Relaxed structures from a DFT study of a Ge dangling bond (backed by two Ge and one Si) near the interface of SiO2 on relaxed Si0.25Ge0.75(001)

They can include metastable forms and reference structures, such as a clean host or a free molecule. Learned potentials proposed many of the starting structures, and made any amorphous part.

A reaction's end (Ge70H4O72Si66), relaxed in r2SCAN:
212
Lattice="11.2212 0 0 0 11.2212 0 0.0683 0.5976 30.4881" pbc="T T T"
Ge 6.841 1.334 0.072
O 10.617 5.59 0.128
O 11.106 0.331 0.434
Ge 1.793 7.34 0.441
O 5.383 9.316 0.445
O 3.591 11.139 0.43
Si 4.872 4.766 0.732
Si 6.701 6.394 0.718
Si 0.98 1.5 0.829
Si 10.318 10.191 0.79
Si 9.658 4.516 0.885
Si 5.877 8.391 1.698
Si 2.798 0.4 1.802
H 9.207 10.5 1.777
Ge 5.781 2.849 1.887
Ge 2.975 5.756 1.88
Ge 0.271 8.526 1.974
Ge 7.944 0.496 2.112
Ge 11.053 3.054 2.112
Ge 8.322 5.758 2.319
Ge 4.194 1.644 3.315
Ge 1.458 4.419 3.342
Ge 4.306 7.274 3.28
Ge 1.621 10.053 3.314
Ge 9.87 7.284 3.409
Ge 6.982 9.85 3.351
Ge 9.683 1.625 3.508
Ge 7.008 4.2 3.58
Ge 0.014 0.137 4.719
Ge 5.54 0.115 4.724
Si 2.83 3.019 4.753
Ge 0.031 5.804 4.785
Ge 5.573 5.76 4.785
Si 2.926 8.635 4.752
Si 8.48 8.65 4.802
Si 8.435 2.974 5.001
Ge 1.426 1.602 6.113
Ge 1.476 7.24 6.127
Ge 7.073 7.185 6.127
Ge 6.993 1.508 6.195
Si 4.176 4.378 6.171
Si 9.865 4.4 6.216
Si 4.217 9.981 6.185
Si 9.852 9.995 6.17
Ge 5.643 8.603 7.541
Ge 2.823 0.168 7.551
Ge 0.031 2.991 7.568
Ge 5.586 2.977 7.557
Ge 2.823 5.785 7.564
Ge 8.458 5.784 7.58
Ge 0.026 8.609 7.56
Ge 8.46 11.361 7.581
Ge 4.195 1.591 9.008
Ge 9.839 1.589 8.995
Ge 7.047 4.35 8.986
Ge 1.439 4.371 9.004
Ge 4.226 7.208 8.976
Ge 9.83 7.212 9.008
Ge 1.441 9.985 9.01
Ge 7.053 9.965 9.002
Si 2.841 3.007 10.402
Si 8.465 2.982 10.383
Ge 11.212 5.749 10.402
Ge 5.607 5.764 10.381
Si 2.854 8.596 10.39
Si 8.432 8.601 10.398
Ge 5.63 11.388 10.401
Ge 11.236 11.388 10.422
Si 9.801 9.973 11.748
Ge 1.459 1.622 11.8
Ge 7.078 1.61 11.788
Si 9.816 4.339 11.78
Si 4.209 4.377 11.771
Ge 1.449 7.165 11.756
Ge 7.027 7.192 11.771
Si 4.234 9.973 11.758
Ge 8.418 5.733 13.146
Ge 11.178 8.552 13.088
Ge 11.236 3.018 13.219
Ge 5.652 3.062 13.162
Ge 2.821 5.724 13.205
Ge 5.583 8.581 13.189
Ge 2.902 11.396 13.153
Ge 8.476 11.376 13.187
Ge 1.387 9.966 14.419
Ge 4.336 1.615 14.581
Ge 9.837 1.61 14.637
Ge 9.831 7.096 14.553
Ge 4.135 7.194 14.635
Ge 7.08 9.928 14.58
Ge 1.444 4.35 14.73
Ge 6.994 4.468 14.685
Si 8.505 8.534 15.931
Si 2.66 8.603 15.917
Si 2.88 2.879 16.049
Si 8.424 3.028 15.99
Ge 0.078 11.354 15.955
Ge 5.753 11.373 15.999
Ge 11.237 5.825 16.137
Ge 5.559 5.926 16.143
Ge 3.766 10.376 17.032
Si 2.036 0.866 17.128
Si 10.306 9.518 17.111
Si 7.213 1.556 17.341
Si 0.833 7.843 17.257
Si 4.263 4.304 17.389
Si 7.055 7.394 17.427
Ge 9.899 4.216 17.492
H 10.92 3.172 17.971
O 8.418 0.905 18.287
O 7.735 6.282 18.392
Si 5.55 2.674 18.545
O 3.296 5.086 18.511
O 6.485 8.556 18.456
H 3.967 10.021 18.501
O 9.889 9.942 18.653
O 1.859 0.807 18.788
O 1.029 7.718 18.906
O 4.363 1.619 18.983
Si 8.882 5.516 19.232
Si 9.005 11.086 19.38
Si 2.925 1.593 19.725
O 0.888 5.233 19.66
Si 2.376 4.63 19.768
O 9.944 6.629 19.771
O 2.267 3.048 19.854
O 6.243 3.174 19.923
Si 0.325 6.721 19.973
Si 6.649 9.161 19.954
O 7.704 10.379 20.045
O 9.965 0.619 20.469
O 8.158 4.847 20.528
O 5.206 9.693 20.497
Si 6.714 4.271 20.992
O 5.575 5.42 21.035
O 7.141 8 20.994
O 3.186 0.999 21.188
O 2.976 5.122 21.175
O 3.965 7.508 21.271
O 0.668 7.179 21.479
Si 4.221 5.973 21.709
Si 4.417 8.988 21.736
Si 10.557 11.467 21.943
O 3.125 9.826 22.202
O 10.045 9.955 22.167
O 0.946 11.45 22.181
O 6.855 3.506 22.395
Si 2.555 11.342 22.378
Si 6.932 7.976 22.604
O 5.537 8.774 22.918
O 9.911 1.243 23.033
Si 0.505 6.91 23.061
O 6.889 6.46 23.151
O 4.229 5.823 23.319
O 11.002 5.495 23.353
O 8.15 8.652 23.372
Si 9.661 9.141 23.497
O 10.766 8.011 23.731
O 3.09 0.642 23.814
O 1.931 6.977 23.8
Si 6.568 3.051 23.912
O 5.19 2.227 24.045
O 7.721 2.011 24.353
Si 9.332 1.959 24.359
O 9.868 3.459 24.373
Si 3.212 6.293 24.492
Si 10.138 5.006 24.631
Si 7.167 5.918 24.658
O 6.561 4.416 24.805
O 8.769 5.84 24.831
O 9.642 10.074 24.781
Si 4.088 1.374 24.866
O 2.808 4.998 25.354
O 3.925 7.384 25.44
O 9.807 1.219 25.721
O 3.2 2.427 25.7
O 6.521 6.986 25.704
O 4.779 11.573 25.93
O 10.997 5.186 25.982
Si 10.214 10.905 26
O 0.607 10.761 26.104
Si 3.236 3.865 26.413
Si 5.185 7.59 26.437
O 5.228 9.154 26.858
O 4.674 4.179 27.073
Si 4.521 10.583 27.207
O 2.907 10.429 27.332
O 9.581 10.287 27.361
Si 1.434 11.027 27.478
O 2.206 3.837 27.634
Si 10.748 5.087 27.568
O 1.324 1.378 27.785
O 4.996 6.708 27.784
O 9.256 5.62 27.923
O 10.94 3.555 28.101
Si 5.257 5.162 28.211
O 6.83 4.795 28.304
O 0.62 6.061 28.277
Si 1.17 2.864 28.37
O 5.029 11.159 28.642
Si 10.328 9.727 28.676
O 0.655 10.241 28.669
O 10.404 8.133 28.841
Si 8.096 5.463 29.039
Si 0.234 7.061 29.493
O 4.561 4.955 29.658
O 7.559 6.859 29.722
O 1.52 2.827 29.94
O 9.556 10.335 29.962
O 8.712 4.514 30.219
Si 5.152 11.394 30.286
H 2.842 8.99 30.417

A reaction's end (Ge70H4O72Si66), relaxed in r2SCAN:
212
Lattice="11.2212 0 0 0 11.2212 0 0.0683 0.5976 30.4881" pbc="T T T"
O 10.58 5.562 0.104
O 11.144 0.32 0.352
O 3.579 11.127 0.44
Ge 6.68 1.176 0.502
Ge 1.676 7.424 0.481
O 5.377 9.301 0.46
Si 4.8 4.82 0.711
Si 6.685 6.382 0.722
Si 0.977 1.49 0.813
Si 10.089 10.376 0.824
Si 9.64 4.494 0.891
Si 5.888 8.371 1.715
Si 2.767 0.378 1.819
Ge 5.675 2.938 1.928
Ge 2.912 5.816 1.868
Ge 8.349 0.189 2.031
Ge 0.104 8.646 1.957
Ge 11.056 3.038 2.109
Ge 8.315 5.751 2.321
Ge 4.179 1.605 3.328
Ge 1.462 4.408 3.33
Ge 4.304 7.264 3.283
Ge 7.052 9.821 3.321
Ge 1.587 10.027 3.313
Ge 9.867 7.273 3.418
Ge 9.715 1.597 3.518
Ge 7.017 4.193 3.588
Ge 0.042 0.136 4.746
Si 2.92 8.623 4.743
Ge 5.592 11.307 4.688
Si 2.833 3.007 4.755
Ge 5.573 5.746 4.79
Ge 0.035 5.786 4.775
Si 8.482 8.613 4.823
Si 8.442 2.941 4.988
Ge 1.441 1.596 6.132
Ge 1.478 7.224 6.122
Ge 7.067 7.169 6.142
Ge 7.001 1.488 6.189
Si 4.179 4.364 6.173
Si 9.865 4.382 6.202
Si 4.235 9.973 6.155
Si 9.86 9.98 6.17
Ge 2.85 0.157 7.544
Ge 5.637 8.594 7.54
Ge 0.033 2.984 7.569
Ge 5.592 2.96 7.552
Ge 2.824 5.773 7.563
Ge 8.463 5.766 7.577
Ge 0.033 8.595 7.559
Ge 8.467 11.345 7.58
Ge 4.208 1.578 9.011
Ge 9.845 1.575 8.993
Ge 7.054 4.333 8.983
Ge 1.442 4.361 9.005
Ge 4.227 7.196 8.975
Ge 9.836 7.197 9.004
Ge 1.457 9.974 8.999
Ge 7.056 9.952 8.999
Si 2.847 2.995 10.399
Si 8.472 2.969 10.382
Ge 11.217 5.739 10.404
Ge 5.613 5.752 10.376
Si 2.86 8.585 10.39
Si 8.438 8.588 10.393
Ge 0.027 11.375 10.414
Ge 5.641 11.376 10.404
Si 9.809 9.961 11.741
Ge 1.466 1.611 11.797
Ge 7.086 1.599 11.789
Si 9.822 4.328 11.779
Si 4.215 4.367 11.768
Ge 1.454 7.156 11.757
Ge 7.032 7.18 11.768
Si 4.24 9.962 11.757
Ge 8.424 5.724 13.144
Ge 11.183 8.543 13.088
Ge 11.244 3.007 13.217
Ge 5.659 3.054 13.161
Ge 2.828 5.715 13.204
Ge 5.59 8.571 13.188
Ge 2.908 11.386 13.152
Ge 8.487 11.365 13.184
Ge 1.392 9.958 14.418
Ge 4.342 1.607 14.579
Ge 9.844 1.6 14.636
Ge 9.836 7.088 14.553
Ge 4.142 7.186 14.634
Ge 7.088 9.919 14.579
Ge 1.45 4.341 14.728
Ge 7 4.461 14.683
Si 8.511 8.526 15.932
Si 2.666 8.595 15.916
Si 2.886 2.872 16.048
Si 8.431 3.021 15.986
Ge 0.086 11.346 15.955
Ge 5.76 11.366 15.998
Ge 11.243 5.817 16.136
Ge 5.567 5.921 16.143
Ge 3.774 10.369 17.03
Si 2.044 0.859 17.127
Si 10.313 9.51 17.11
Si 7.22 1.551 17.338
Si 0.839 7.835 17.257
Si 4.27 4.298 17.386
Si 7.062 7.389 17.43
Ge 9.905 4.209 17.49
H 10.924 3.165 17.971
O 8.429 0.901 18.279
O 7.74 6.276 18.396
Si 5.557 2.669 18.545
O 3.306 5.083 18.509
O 6.494 8.552 18.461
H 3.975 10.012 18.5
O 9.894 9.935 18.652
O 1.867 0.803 18.789
O 1.034 7.711 18.907
O 4.373 1.611 18.981
Si 8.888 5.508 19.232
Si 9.014 11.084 19.375
Si 2.935 1.589 19.723
O 0.899 5.226 19.661
Si 2.388 4.628 19.767
O 9.952 6.619 19.772
O 2.281 3.045 19.852
O 6.239 3.176 19.926
Si 0.332 6.713 19.973
Si 6.658 9.164 19.956
O 7.71 10.385 20.043
O 9.977 0.62 20.459
O 8.165 4.837 20.529
O 5.215 9.695 20.499
Si 6.718 4.272 20.994
O 5.589 5.431 21.037
O 7.154 8.01 21.001
O 3.194 0.998 21.189
O 2.99 5.12 21.173
O 3.969 7.512 21.267
O 0.674 7.168 21.481
Si 4.231 5.979 21.707
Si 4.422 8.991 21.736
Si 10.562 11.469 21.936
O 3.13 9.828 22.203
O 10.052 9.954 22.155
O 0.952 11.454 22.184
O 6.85 3.509 22.399
Si 2.56 11.344 22.378
Si 6.941 7.988 22.611
O 5.539 8.775 22.921
O 9.908 1.245 23.02
Si 0.514 6.913 23.065
O 6.907 6.471 23.156
O 4.237 5.834 23.318
O 11.032 5.494 23.38
O 8.15 8.679 23.384
Si 9.67 9.151 23.492
O 10.762 8.008 23.722
O 3.098 0.647 23.813
O 1.943 7.004 23.798
Si 6.572 3.058 23.918
O 5.187 2.249 24.066
O 7.716 2.002 24.349
Si 9.328 1.962 24.345
O 9.841 3.47 24.342
Si 3.218 6.306 24.489
Si 10.143 5.004 24.64
Si 7.186 5.93 24.664
O 6.586 4.425 24.811
O 8.788 5.862 24.841
O 9.682 10.093 24.768
Si 4.082 1.387 24.871
O 2.798 5.01 25.341
O 3.936 7.388 25.445
O 9.819 1.236 25.71
O 3.181 2.434 25.7
O 6.533 6.998 25.706
O 4.769 11.587 25.943
O 10.987 5.138 26.005
Si 10.235 10.923 25.996
O 0.628 10.795 26.112
Si 3.219 3.878 26.404
Si 5.196 7.597 26.44
O 5.228 9.164 26.867
O 4.661 4.191 27.058
Si 4.519 10.591 27.213
O 9.59 10.302 27.346
O 2.912 10.441 27.373
Si 1.431 11.037 27.504
O 2.192 3.858 27.626
Si 10.739 5.085 27.593
O 1.334 1.388 27.822
O 5.013 6.714 27.786
O 9.234 5.592 27.939
O 10.948 3.567 28.164
Si 5.244 5.162 28.207
O 6.807 4.761 28.326
O 0.587 6.107 28.27
Si 1.186 2.879 28.399
O 5.049 11.174 28.65
Si 10.303 9.759 28.692
O 0.643 10.232 28.669
O 10.34 8.161 28.874
Si 8.076 5.436 29.055
Si 0.183 7.087 29.501
O 4.524 4.961 29.643
H 7.436 2.323 29.746
O 7.538 6.836 29.726
O 9.495 10.4 29.93
O 1.576 2.853 29.959
O 8.673 4.481 30.241
Si 5.105 11.344 30.287
H 2.749 9.044 30.441

A reaction's end (Ge70H4O72Si66), relaxed in r2SCAN:
212
Lattice="11.2212 0 0 0 11.2212 0 0.0683 0.5976 30.4881" pbc="T T T"
Ge 6.882 1.291 0.084
O 10.602 5.577 0.113
O 11.144 0.318 0.364
O 3.604 11.133 0.443
Ge 1.616 7.52 0.483
O 5.381 9.3 0.455
Si 4.7 5.07 0.623
Si 6.719 6.416 0.728
Si 0.987 1.481 0.811
Si 10.044 10.418 0.847
Si 9.661 4.491 0.875
H 4.881 3.795 1.498
Si 5.907 8.404 1.715
Si 2.785 0.362 1.81
Ge 2.828 5.918 1.871
Ge 8.276 0.271 1.983
Ge 0.05 8.684 1.983
Ge 5.981 2.51 2.052
Ge 11.061 3.028 2.106
Ge 8.322 5.714 2.323
Ge 1.468 4.396 3.322
Ge 4.325 7.272 3.278
Ge 7.088 9.84 3.312
Ge 1.592 10.02 3.316
Ge 4.185 1.533 3.377
Ge 9.862 7.254 3.429
Ge 9.718 1.576 3.509
Ge 7.037 4.154 3.599
Ge 0.052 0.128 4.746
Si 2.928 8.612 4.746
Ge 5.61 11.251 4.728
Si 2.853 3 4.752
Ge 5.569 5.716 4.776
Ge 0.044 5.769 4.78
Si 8.485 8.603 4.823
Si 8.473 2.919 5.007
Ge 1.448 1.592 6.13
Ge 7.069 7.149 6.132
Ge 1.486 7.212 6.123
Ge 7.013 1.471 6.199
Si 4.188 4.349 6.18
Si 9.88 4.37 6.219
Si 4.235 9.941 6.183
Si 9.87 9.968 6.169
Ge 2.854 0.15 7.549
Ge 5.603 2.946 7.558
Ge 0.045 2.971 7.581
Ge 2.83 5.761 7.567
Ge 8.468 5.755 7.579
Ge 0.04 8.585 7.56
Ge 5.643 8.561 7.551
Ge 8.479 11.329 7.588
Ge 4.215 1.566 9.016
Ge 9.854 1.561 9
Ge 1.452 4.349 9.013
Ge 7.062 4.321 8.988
Ge 4.232 7.175 8.988
Ge 9.842 7.186 9.005
Ge 7.064 9.933 9
Ge 1.462 9.963 9.003
Si 2.856 2.983 10.405
Si 8.48 2.956 10.386
Ge 5.621 5.734 10.385
Ge 11.223 5.729 10.406
Si 2.866 8.574 10.394
Si 8.445 8.575 10.398
Ge 0.035 11.361 10.422
Ge 5.649 11.361 10.405
Si 9.815 9.949 11.746
Ge 1.473 1.599 11.802
Ge 7.092 1.586 11.791
Si 9.828 4.317 11.781
Si 4.223 4.353 11.776
Ge 1.458 7.146 11.76
Ge 7.039 7.169 11.772
Si 4.247 9.95 11.759
Ge 8.431 5.713 13.147
Ge 11.189 8.532 13.092
Ge 0.029 2.997 13.22
Ge 5.666 3.039 13.166
Ge 2.833 5.705 13.206
Ge 5.597 8.561 13.19
Ge 2.916 11.376 13.155
Ge 8.492 11.354 13.188
Ge 1.398 9.949 14.42
Ge 4.349 1.595 14.584
Ge 9.849 1.592 14.638
Ge 9.842 7.077 14.556
Ge 4.146 7.177 14.634
Ge 7.092 9.91 14.582
Ge 1.454 4.331 14.731
Ge 7.006 4.451 14.685
Si 8.517 8.517 15.933
Si 2.671 8.587 15.917
Si 2.892 2.863 16.049
Si 8.436 3.013 15.988
Ge 0.091 11.338 15.956
Ge 5.765 11.355 16.004
Ge 11.248 5.808 16.139
Ge 5.57 5.912 16.142
Ge 3.777 10.359 17.035
Si 2.049 0.85 17.129
Si 10.318 9.503 17.112
Si 7.224 1.544 17.341
Si 0.843 7.828 17.255
Si 4.272 4.293 17.387
Si 7.064 7.383 17.427
Ge 9.908 4.2 17.493
H 10.927 3.157 17.976
O 8.435 0.897 18.28
O 7.738 6.267 18.393
Si 5.56 2.665 18.546
O 3.303 5.08 18.503
O 6.496 8.548 18.455
H 3.974 10.002 18.504
O 9.902 9.931 18.653
O 1.871 0.797 18.79
O 1.039 7.706 18.905
O 4.376 1.607 18.98
Si 8.888 5.503 19.23
Si 9.02 11.079 19.377
Si 2.938 1.586 19.723
O 0.896 5.224 19.661
O 2.281 3.042 19.846
Si 2.386 4.625 19.763
O 9.951 6.619 19.762
O 6.246 3.172 19.924
Si 0.331 6.712 19.97
Si 6.661 9.158 19.95
O 7.714 10.378 20.04
O 9.979 0.616 20.462
O 8.167 4.837 20.529
O 5.218 9.69 20.494
Si 6.718 4.272 20.991
O 5.586 5.428 21.026
O 7.157 8.001 20.991
O 3.199 1 21.189
O 2.989 5.118 21.168
O 3.968 7.51 21.264
O 0.666 7.174 21.476
Si 4.23 5.976 21.7
Si 4.426 8.988 21.733
Si 10.567 11.472 21.94
O 3.137 9.829 22.202
O 10.052 9.962 22.17
O 0.957 11.452 22.18
O 6.846 3.514 22.398
Si 2.565 11.344 22.378
Si 6.946 7.979 22.601
O 5.545 8.767 22.914
O 9.919 1.255 23.022
O 6.913 6.461 23.143
Si 0.512 6.918 23.061
O 4.238 5.825 23.311
O 11.026 5.5 23.373
O 8.155 8.665 23.374
Si 9.668 9.151 23.501
O 10.769 8.016 23.729
O 3.099 0.649 23.812
O 1.945 7.001 23.783
Si 6.573 3.061 23.918
O 5.19 2.249 24.066
O 7.722 2.011 24.343
Si 9.334 1.968 24.348
O 9.855 3.474 24.357
Si 3.221 6.311 24.478
Si 10.149 5.012 24.642
Si 7.188 5.931 24.656
O 6.586 4.428 24.81
O 8.789 5.863 24.841
O 9.655 10.085 24.784
Si 4.08 1.393 24.872
O 2.803 5.027 25.35
O 3.939 7.406 25.417
O 9.815 1.237 25.71
O 3.175 2.45 25.686
O 6.535 7.011 25.686
O 11.001 5.164 26
Si 10.218 10.923 26.005
O 4.759 11.601 25.951
O 0.61 10.784 26.114
Si 3.222 3.885 26.402
Si 5.198 7.618 26.412
O 5.225 9.178 26.845
O 4.668 4.192 27.056
Si 4.51 10.599 27.22
O 9.571 10.322 27.363
O 2.899 10.442 27.362
Si 1.42 11.039 27.5
O 2.203 3.862 27.631
Si 10.753 5.109 27.588
O 1.32 1.395 27.803
O 5.012 6.73 27.756
O 9.247 5.62 27.927
O 10.959 3.593 28.161
Si 5.257 5.183 28.178
O 6.819 4.793 28.304
O 0.595 6.136 28.271
Si 1.187 2.883 28.392
Si 10.287 9.778 28.707
O 0.629 10.246 28.674
O 5.035 11.157 28.654
O 10.318 8.176 28.875
Si 8.09 5.452 29.041
Si 0.174 7.116 29.499
O 4.534 5.019 29.625
O 7.55 6.846 29.73
O 1.578 2.841 29.953
O 9.483 10.408 29.951
O 8.701 4.497 30.217
Si 5.163 11.383 30.299
H 2.712 9.126 30.465

A reaction's end (Ge70H4O72Si66), relaxed in HSE06:
212
Lattice="11.2212 0 0 0 11.2212 0 0.0683 0.5976 30.4881" pbc="T T T"
O 10.57 5.573 0.121
O 11.143 0.31 0.375
Ge 6.682 1.17 0.502
Ge 1.674 7.418 0.495
O 5.381 9.294 0.466
O 3.588 11.117 0.457
Si 4.803 4.825 0.73
Si 6.687 6.379 0.745
Si 0.976 1.482 0.808
Si 10.09 10.366 0.836
Si 9.638 4.498 0.904
Si 5.886 8.37 1.724
Si 2.767 0.378 1.821
Ge 5.677 2.932 1.93
Ge 2.911 5.815 1.883
Ge 8.347 0.185 2.035
Ge 0.106 8.641 1.971
Ge 11.062 3.037 2.11
Ge 8.317 5.751 2.341
Ge 4.177 1.607 3.333
Ge 1.464 4.405 3.34
Ge 4.303 7.267 3.29
Ge 7.053 9.818 3.328
Ge 1.588 10.03 3.319
Ge 9.868 7.275 3.432
Ge 9.715 1.597 3.518
Ge 7.015 4.186 3.594
Ge 0.042 0.138 4.747
Si 2.921 8.627 4.749
Ge 5.591 11.306 4.688
Si 2.835 3.007 4.762
Ge 5.573 5.746 4.791
Ge 0.036 5.783 4.782
Si 8.483 8.614 4.832
Si 8.444 2.939 4.993
Ge 1.441 1.596 6.136
Ge 1.479 7.226 6.125
Ge 7.067 7.167 6.145
Ge 7 1.485 6.191
Si 4.18 4.365 6.175
Si 9.865 4.381 6.205
Si 4.235 9.975 6.159
Si 9.861 9.983 6.173
Ge 2.851 0.159 7.547
Ge 5.638 8.594 7.54
Ge 0.034 2.984 7.571
Ge 5.593 2.962 7.552
Ge 2.825 5.774 7.565
Ge 8.464 5.765 7.579
Ge 0.033 8.597 7.56
Ge 8.468 11.345 7.582
Ge 4.208 1.581 9.013
Ge 9.845 1.577 8.994
Ge 7.054 4.333 8.984
Ge 1.443 4.361 9.006
Ge 4.227 7.199 8.977
Ge 9.835 7.199 9.006
Ge 1.458 9.974 9.001
Ge 7.057 9.952 9
Si 2.848 2.997 10.401
Si 8.473 2.971 10.382
Ge 11.219 5.742 10.403
Ge 5.614 5.754 10.375
Si 2.861 8.587 10.391
Si 8.438 8.588 10.395
Ge 0.029 11.377 10.414
Ge 5.642 11.378 10.402
Si 9.81 9.962 11.737
Ge 1.466 1.612 11.798
Ge 7.087 1.6 11.786
Si 9.822 4.33 11.775
Si 4.216 4.37 11.765
Ge 1.455 7.158 11.756
Ge 7.031 7.182 11.769
Si 4.241 9.963 11.754
Ge 8.426 5.724 13.141
Ge 11.183 8.546 13.084
Ge 11.243 3.012 13.214
Ge 5.66 3.056 13.155
Ge 2.83 5.718 13.201
Ge 5.588 8.574 13.188
Ge 2.912 11.386 13.15
Ge 8.488 11.367 13.178
Ge 1.395 9.958 14.416
Ge 9.836 7.093 14.549
Ge 4.344 1.609 14.574
Ge 9.843 1.603 14.63
Ge 4.139 7.191 14.636
Ge 7.09 9.923 14.574
Ge 1.449 4.347 14.723
Ge 7.002 4.46 14.679
Si 8.512 8.531 15.927
Si 2.66 8.599 15.919
Ge 0.09 11.352 15.942
Si 2.887 2.876 16.034
Si 8.431 3.02 15.983
Ge 5.762 11.372 15.992
Ge 11.24 5.822 16.129
Ge 5.572 5.92 16.136
Ge 3.772 10.377 17.022
Si 2.048 0.869 17.114
Si 10.315 9.521 17.1
Si 7.218 1.558 17.339
Si 0.829 7.839 17.256
Si 4.269 4.296 17.371
Si 7.069 7.386 17.423
Ge 9.914 4.204 17.48
H 10.934 3.158 17.957
O 8.414 0.915 18.294
O 7.764 6.274 18.372
Si 5.546 2.67 18.533
O 3.308 5.078 18.49
O 6.499 8.539 18.458
H 3.974 10.021 18.493
O 9.896 9.96 18.634
O 1.862 0.824 18.772
O 1.012 7.708 18.904
O 4.363 1.609 18.955
Si 8.89 5.494 19.222
Si 9.011 11.091 19.374
O 0.908 5.225 19.646
Si 2.934 1.595 19.709
Si 2.397 4.633 19.754
O 9.951 6.593 19.784
O 2.294 3.053 19.851
O 6.202 3.181 19.92
Si 6.66 9.158 19.947
Si 0.329 6.701 19.972
O 7.715 10.373 20.031
O 9.97 0.617 20.467
O 8.151 4.815 20.501
O 5.217 9.694 20.48
Si 6.708 4.263 20.984
O 7.148 8.013 21
O 5.593 5.43 21.055
O 3.197 1.004 21.171
O 3 5.138 21.15
O 3.985 7.521 21.276
O 0.672 7.146 21.481
Si 4.232 5.986 21.708
Si 4.431 9.005 21.727
Si 10.572 11.479 21.939
O 3.14 9.844 22.19
O 10.076 9.966 22.174
O 0.962 11.471 22.172
O 6.855 3.494 22.382
Si 2.568 11.357 22.366
Si 6.939 8.008 22.608
O 5.547 8.808 22.91
O 9.925 1.253 23.026
Si 0.507 6.902 23.065
O 6.895 6.498 23.164
O 4.214 5.835 23.315
O 11.024 5.487 23.386
O 8.153 8.697 23.364
Si 9.673 9.151 23.493
O 10.75 7.996 23.71
O 3.106 0.657 23.8
O 1.927 6.998 23.811
Si 6.58 3.054 23.904
O 5.214 2.217 24.055
O 7.74 2.027 24.347
Si 9.348 1.961 24.355
O 9.892 3.455 24.383
Si 3.208 6.308 24.493
Si 10.143 5.002 24.651
Si 7.171 5.928 24.657
O 6.561 4.427 24.782
O 8.769 5.83 24.829
O 9.676 10.064 24.787
Si 4.094 1.383 24.863
O 2.806 5.016 25.354
O 3.935 7.389 25.441
O 9.81 1.211 25.712
O 3.212 2.448 25.684
O 6.526 6.989 25.71
O 4.758 11.58 25.945
O 10.971 5.18 26.017
Si 10.228 10.903 26.005
O 0.619 10.774 26.116
Si 3.228 3.879 26.408
Si 5.192 7.595 26.438
O 5.222 9.161 26.864
O 4.658 4.196 27.083
Si 4.513 10.585 27.214
O 9.586 10.295 27.36
O 2.907 10.437 27.374
Si 1.426 11.027 27.5
O 2.19 3.839 27.617
Si 10.731 5.088 27.601
O 1.326 1.379 27.802
O 5.011 6.717 27.785
O 9.23 5.588 27.962
O 10.945 3.561 28.139
Si 5.241 5.172 28.223
O 6.802 4.768 28.348
O 0.583 6.092 28.293
Si 1.176 2.867 28.382
Si 10.306 9.753 28.7
O 0.642 10.232 28.672
O 5.041 11.161 28.654
O 10.351 8.158 28.875
Si 8.072 5.438 29.076
Si 0.179 7.082 29.513
H 7.438 2.32 29.746
O 4.525 4.988 29.659
O 7.535 6.833 29.75
O 1.555 2.833 29.943
O 9.504 10.388 29.942
O 8.671 4.483 30.259
Si 5.105 11.333 30.291
H 2.75 9.034 30.451
